Relaxed structures: F-43m SiC(110) on F-43m TmNiSb(110)

2 cells of SiC(110) on 1 of TmNiSb(110), with [001] along [1-10]; the film is strained by +1.3% and +1.3% in the plane and −0.3% along its normal. The learned potential PET-MAD placed the film on the substrate, for up to three pairs of terminations. DFT then relaxed up to 6 Å on each side of the interface, with the rest of the substrate held and the rest of the film rigid, and the same atoms of each slab alone.

The interface (24 C, 10 Ni, 10 Sb, 24 Si and 10 Tm atoms), relaxed in r2SCAN+rVV10:
78
Lattice="4.4076 0 0 0 6.2332 0 0 0 53.76" pbc="T T F"
Sb 2.203 0.06 7.427
Tm 2.201 3.171 7.481
Ni 4.404 1.489 7.68
Sb 4.405 3.13 9.734
Tm 0 0.003 9.758
Ni 2.203 4.648 9.753
Sb 2.204 0 12.002
Ni 0 1.558 12.002
Tm 2.204 3.117 12.002
Tm 0 0 14.206
Sb 0 3.117 14.206
Ni 2.204 4.675 14.206
Sb 2.204 0 16.41
Ni 0 1.558 16.41
Tm 2.204 3.117 16.41
Tm 0 0 18.613
Sb 0 3.117 18.613
Ni 2.204 4.675 18.613
Sb 2.204 0 20.817
Ni 0 1.558 20.817
Tm 2.204 3.117 20.817
Sb 4.398 3.114 23.015
Ni 2.208 4.689 23.034
Tm 0.006 0.003 23.052
Ni 4.404 1.548 25.238
Tm 2.174 3.13 25.19
Sb 2.24 0.014 25.31
Sb 4.344 3.275 27.292
Ni 2.199 4.685 27.599
Tm 0.313 0.281 27.686
C 1.63 1.274 29.457
Si 2.662 2.813 29.494
C 1.662 4.378 29.534
Si 2.595 5.941 29.564
Si 0.536 1.298 30.963
C 3.828 2.828 30.975
Si 0.49 4.381 30.951
C 3.869 5.96 30.962
C 1.621 1.28 32.516
Si 2.713 2.836 32.509
C 1.618 4.394 32.493
Si 2.711 5.956 32.502
Si 0.513 1.28 34.039
C 3.827 2.84 34.038
Si 0.515 4.397 34.034
C 3.826 5.954 34.033
C 1.621 1.28 35.571
Si 2.716 2.839 35.571
C 1.621 4.397 35.571
Si 2.716 5.955 35.571
Si 0.512 1.28 37.105
C 3.824 2.838 37.105
Si 0.512 4.397 37.105
C 3.824 5.955 37.105
C 1.621 1.28 38.639
Si 2.716 2.839 38.639
C 1.621 4.397 38.639
Si 2.716 5.955 38.639
Si 0.512 1.28 40.173
C 3.824 2.838 40.172
Si 0.512 4.397 40.173
C 3.824 5.955 40.172
C 1.625 1.279 41.702
Si 2.72 2.838 41.706
C 1.625 4.396 41.702
Si 2.72 5.954 41.706
Si 0.511 1.279 43.214
C 3.821 2.837 43.24
Si 0.511 4.396 43.214
C 3.821 5.954 43.24
C 1.652 1.28 44.786
Si 2.719 2.837 44.816
C 1.652 4.396 44.786
Si 2.719 5.954 44.816
Si 0.288 1.28 46.036
Si 0.288 4.396 46.036
C 3.882 2.836 46.26
C 3.882 5.952 46.26

The strained slab of F-43m SiC(110) alone (24 C and 24 Si atoms), relaxed in r2SCAN+rVV10:
48
Lattice="4.4076 0 0 0 6.2332 0 0 0 30.24" pbc="T T F"
C 1.671 1.304 6.718
C 1.671 4.421 6.719
Si 2.508 2.863 6.931
Si 2.508 5.979 6.931
Si 0.514 1.305 8.162
C 3.854 2.863 8.198
Si 0.514 4.421 8.163
C 3.853 5.98 8.198
C 1.608 1.305 9.75
Si 2.706 2.863 9.763
C 1.608 4.422 9.751
Si 2.706 5.98 9.764
Si 0.514 1.304 11.281
C 3.825 2.863 11.284
Si 0.513 4.421 11.281
C 3.825 5.979 11.285
C 1.618 1.304 12.819
Si 2.713 2.862 12.819
C 1.618 4.42 12.819
Si 2.713 5.979 12.819
Si 0.509 1.304 14.353
C 3.821 2.862 14.353
Si 0.509 4.42 14.353
C 3.821 5.979 14.353
C 1.618 1.304 15.887
Si 2.713 2.862 15.887
C 1.618 4.42 15.887
Si 2.713 5.979 15.887
Si 0.509 1.304 17.421
C 3.821 2.862 17.42
Si 0.509 4.42 17.421
C 3.821 5.979 17.42
C 1.622 1.303 18.95
Si 2.717 2.861 18.954
C 1.622 4.419 18.95
Si 2.717 5.978 18.954
Si 0.508 1.302 20.462
C 3.818 2.861 20.488
Si 0.508 4.419 20.462
C 3.818 5.978 20.488
C 1.649 1.303 22.034
C 1.649 4.42 22.034
Si 2.716 2.861 22.064
Si 2.716 5.977 22.064
Si 0.285 1.303 23.284
Si 0.285 4.42 23.284
C 3.879 2.859 23.508
C 3.879 5.976 23.508
